Relaxed structures: NiB

Films of NiB with (110) faces were cut to different thicknesses. Each has the bulk's composition, and bare surfaces. The in-plane lattice was held at the bulk's, and all atoms relaxed.

NiB (I41/amd), relaxed in r2SCAN:
{"group": "I4_1/amd", "origin": 2, "cell": {"a": 2.938, "c": 14.665}, "sites": [["B", "8e", 0, 0.25, 0.2156], ["Ni", "8e", 0, 0.25, 0.0737]]}

NiB (I41/amd), relaxed in PBEsol:
{"group": "I4_1/amd", "origin": 2, "cell": {"a": 2.93, "c": 14.642}, "sites": [["B", "8e", 0, 0.25, 0.0345], ["Ni", "8e", 0, 0.25, 0.1763]]}

NiB (I41/amd), relaxed in r2SCAN+rVV10:
{"group": "I4_1/amd", "origin": 2, "cell": {"a": 2.931, "c": 14.647}, "sites": [["B", "8e", 0, 0.25, 0.2155], ["Ni", "8e", 0, 0.25, 0.0737]]}

The (110) surface of NiB (I41/amd), 4.1 Å film, relaxed in r2SCAN:
16
Lattice="7.6217 -0.0018 0 -1.1312 3.9972 0 0 0 16.1075" pbc="T T F"
B 6.176 0.604 6.628
B 0.314 3.391 6.628
Ni 0.435 1.191 6.692
Ni 6.056 2.804 6.692
Ni 2.773 0.765 7.415
B 4.786 1.363 7.394
B 1.704 2.633 7.394
Ni 3.718 3.23 7.415
Ni 6.584 0.764 8.692
B 0.976 1.364 8.714
B 5.515 2.632 8.714
Ni -0.093 3.231 8.692
Ni 4.246 1.19 9.416
Ni 2.245 2.805 9.416
B 2.365 0.605 9.48
B 4.125 3.39 9.48

The (110) surface of NiB (I41/amd), 4.1 Å film, relaxed in PBEsol:
16
Lattice="7.6084 0.0001 0 -1.1282 3.9868 0 0 0 16.1075" pbc="T T F"
B 6.166 0.603 6.631
B 0.314 3.384 6.631
Ni 0.435 1.193 6.692
Ni 6.045 2.794 6.692
Ni 2.769 0.765 7.417
B 4.775 1.359 7.4
B 1.706 2.628 7.4
Ni 3.711 3.222 7.417
Ni 6.573 0.765 8.69
B 0.97 1.359 8.708
B 5.51 2.628 8.708
Ni -0.093 3.222 8.69
Ni 4.239 1.193 9.416
Ni 2.241 2.794 9.416
B 2.362 0.603 9.476
B 4.118 3.384 9.476

The (110) surface of NiB (I41/amd), 4.1 Å film, relaxed in r2SCAN+rVV10:
16
Lattice="7.6107 0 0 -1.1286 3.9881 0 0 0 16.1075" pbc="T T F"
B 6.166 0.604 6.623
B 0.316 3.384 6.623
Ni 0.435 1.19 6.692
Ni 6.048 2.798 6.692
Ni 2.769 0.764 7.418
B 4.776 1.36 7.392
B 1.706 2.628 7.392
Ni 3.713 3.224 7.418
Ni 6.574 0.764 8.69
B 0.971 1.36 8.716
B 5.511 2.628 8.716
Ni -0.092 3.224 8.69
Ni 4.24 1.19 9.415
Ni 2.242 2.798 9.415
B 2.361 0.604 9.484
B 4.122 3.384 9.484

The (110) surface of NiB (I41/amd), 5.2 Å film, relaxed in r2SCAN:
20
Lattice="7.6217 -0.0018 0 -1.1312 3.9972 0 0 0 17.1439" pbc="T T F"
B 6.139 0.593 6.557
Ni 0.445 1.191 6.609
Ni 6.046 2.805 6.609
B 0.352 3.402 6.557
B 4.775 1.332 7.368
B 1.715 2.664 7.368
Ni 2.775 0.763 7.556
Ni 3.715 3.233 7.556
Ni 6.596 0.787 8.572
B 1.058 1.379 8.572
B 5.432 2.617 8.572
Ni -0.106 3.208 8.572
Ni 4.293 1.192 9.588
Ni 2.198 2.803 9.588
B 2.291 0.629 9.775
B 4.199 3.367 9.775
Ni 0.437 1.217 10.535
Ni 6.053 2.778 10.535
B 6.105 0.713 10.586
B 0.386 3.282 10.586

The (110) surface of NiB (I41/amd), 5.2 Å film, relaxed in PBEsol:
20
Lattice="7.6084 0.0001 0 -1.1282 3.9868 0 0 0 17.1439" pbc="T T F"
B 6.129 0.591 6.562
Ni 0.444 1.192 6.608
Ni 6.036 2.795 6.608
B 0.351 3.396 6.562
B 4.765 1.331 7.375
B 1.715 2.656 7.375
Ni 2.77 0.764 7.56
Ni 3.71 3.223 7.56
Ni 6.586 0.787 8.572
B 1.051 1.374 8.572
B 5.429 2.613 8.572
Ni -0.106 3.2 8.572
Ni 4.285 1.192 9.584
Ni 2.195 2.794 9.584
B 2.289 0.63 9.768
B 4.191 3.357 9.768
Ni 0.439 1.211 10.535
Ni 6.041 2.776 10.535
B 6.094 0.715 10.582
B 0.386 3.272 10.582

The (110) surface of NiB (I41/amd), 5.2 Å film, relaxed in r2SCAN+rVV10:
20
Lattice="7.6107 0 0 -1.1286 3.9881 0 0 0 17.1439" pbc="T T F"
B 6.129 0.593 6.555
Ni 0.445 1.189 6.61
Ni 6.038 2.799 6.61
B 0.353 3.395 6.555
B 4.766 1.33 7.367
B 1.716 2.658 7.367
Ni 2.771 0.763 7.558
Ni 3.711 3.226 7.558
Ni 6.587 0.787 8.572
B 1.053 1.375 8.572
B 5.429 2.613 8.572
Ni -0.105 3.201 8.572
Ni 4.286 1.191 9.585
Ni 2.196 2.797 9.585
B 2.29 0.63 9.776
B 4.192 3.358 9.776
Ni 0.438 1.214 10.533
Ni 6.045 2.774 10.533
B 6.095 0.713 10.589
B 0.387 3.276 10.589

The (110) surface of NiB (I41/amd), 6.2 Å film, relaxed in r2SCAN:
24
Lattice="7.6217 -0.0018 0 -1.1312 3.9972 0 0 0 18.1793" pbc="T T F"
B 6.159 0.599 6.575
Ni 0.429 1.186 6.637
Ni 6.062 2.809 6.637
B 0.332 3.396 6.575
B 4.776 1.338 7.334
B 1.714 2.658 7.334
Ni 2.765 0.757 7.502
Ni 3.726 3.239 7.502
B 1.014 1.38 8.55
B 5.476 2.615 8.55
Ni 6.604 0.798 8.704
Ni -0.114 3.197 8.704
Ni 4.263 1.198 9.475
Ni 2.228 2.798 9.475
B 2.231 0.617 9.629
B 4.259 3.378 9.629
Ni 0.48 1.241 10.678
Ni 6.01 2.754 10.678
B 6.091 0.658 10.845
B 0.4 3.337 10.845
Ni 2.817 0.812 11.543
Ni 3.674 3.184 11.543
B 4.708 1.397 11.604
B 1.782 2.599 11.604

The (110) surface of NiB (I41/amd), 6.2 Å film, relaxed in PBEsol:
24
Lattice="7.6084 0.0001 0 -1.1282 3.9868 0 0 0 18.1793" pbc="T T F"
B 6.149 0.598 6.583
Ni 0.429 1.187 6.638
Ni 6.051 2.8 6.638
B 0.331 3.389 6.583
B 4.764 1.336 7.342
B 1.716 2.65 7.342
Ni 2.76 0.757 7.506
Ni 3.721 3.23 7.506
B 1.01 1.376 8.552
B 5.47 2.61 8.552
Ni 6.594 0.796 8.703
Ni -0.113 3.19 8.703
Ni 4.255 1.197 9.476
Ni 2.225 2.79 9.476
B 2.23 0.617 9.627
B 4.25 3.37 9.627
Ni 0.48 1.236 10.673
Ni 6 2.75 10.673
B 6.084 0.657 10.837
B 0.396 3.33 10.837
Ni 2.811 0.806 11.541
Ni 3.669 3.181 11.541
B 4.7 1.396 11.596
B 1.781 2.591 11.596

The (110) surface of NiB (I41/amd), 6.2 Å film, relaxed in r2SCAN+rVV10:
24
Lattice="7.6107 0 0 -1.1286 3.9881 0 0 0 18.1793" pbc="T T F"
B 6.149 0.599 6.573
Ni 0.429 1.184 6.639
Ni 6.054 2.804 6.639
B 0.334 3.389 6.573
B 4.766 1.336 7.334
B 1.716 2.652 7.334
Ni 2.761 0.756 7.506
Ni 3.721 3.232 7.506
B 1.01 1.377 8.551
B 5.472 2.611 8.551
Ni 6.595 0.797 8.704
Ni -0.113 3.191 8.704
Ni 4.257 1.197 9.475
Ni 2.225 2.791 9.475
B 2.231 0.617 9.628
B 4.251 3.371 9.628
Ni 0.48 1.238 10.673
Ni 6.002 2.75 10.673
B 6.086 0.658 10.846
B 0.397 3.33 10.846
Ni 2.813 0.81 11.54
Ni 3.67 3.178 11.54
B 4.703 1.395 11.607
B 1.779 2.593 11.607
